Relaxed structures from a DFT study of these cases:
- solid Ga(C3H9Sb)Cl3 (C3H9Sb has SMILES [CH3][Sb]([CH3])[CH3]); molecular crystal, 4 formula units per primitive cell
- gaseous Ga(C3H9Sb)Cl3 (C3H9Sb has SMILES [CH3][Sb]([CH3])[CH3]); 4 formula units per primitive cell

They can include metastable forms, forms that only their symmetry keeps from distorting, and reference structures, such as a clean host or a free molecule. Many lattices were held, and may come from another functional.

The crystal (Ga(C3H9Sb)Cl3), relaxed in rev-vdW-DF2 with the lattice free:
{"group": "Pnma", "cell": {"a": 15.365, "b": 9.995, "c": 6.408}, "sites": [["C", "4c", 0.2277, 0.25, 0.5528], ["C", "8d", 0.1517, 0.0838, 0.1238], ["Cl", "4c", 0.0318, 0.75, 0.1731], ["Cl", "8d", 0.1034, 0.5721, 0.6341], ["Ga", "4c", 0.0331, 0.75, 0.516], ["H", "4c", 0.2097, 0.75, 0.9702], ["H", "8d", 0.1034, 0.0855, 0.9977], ["H", "8d", 0.1458, 0.5092, 0.2134], ["H", "8d", 0.2181, 0.0968, 0.0632], ["H", "8d", 0.2208, 0.1597, 0.6488], ["Sb", "4c", 0.1254, 0.25, 0.3246]]}

A free molecule (3 C, 3 Cl, 1 Ga, 9 H and 1 Sb atoms), relaxed in rev-vdW-DF2:
17
pbc="F F F"
H 1.076 -1.345 2.068
H 0.856 -2.472 0.679
H 2.242 -1.339 0.694
H -1.815 -0.249 1.972
H -2.316 -1.27 0.573
H -2.603 0.496 0.532
H 0.58 1.708 1.998
H 1.698 2.01 0.616
H 0.025 2.644 0.56
Cl 1.424 -1.701 -3.163
Cl -2.006 -0.402 -3.277
Cl 0.836 1.92 -3.247
C 1.194 -1.474 0.985
C -1.925 -0.292 0.881
C 0.659 1.819 0.909
Ga 0.072 -0.052 -2.744
Sb 0.001 -0.001 -0.036

A free molecule (3 C, 3 Cl, 1 Ga, 9 H and 1 Sb atoms), relaxed in rev-vdW-DF2:
17
pbc="F F F"
H 1.228 -1.172 2.084
H 1.131 -2.345 0.721
H 2.382 -1.061 0.706
H -1.769 -0.412 1.982
H -2.154 -1.513 0.608
H -2.64 0.211 0.533
H 0.39 1.803 1.955
H 1.463 2.2 0.564
H -0.273 2.64 0.504
Cl 2.121 0.459 -3.183
Cl -0.442 -2.171 -3.152
Cl -1.437 1.361 -3.306
C 1.356 -1.309 1.003
C -1.877 -0.49 0.892
C 0.452 1.9 0.864
Ga 0.069 -0.099 -2.736
Sb 0.001 -0.001 -0.04
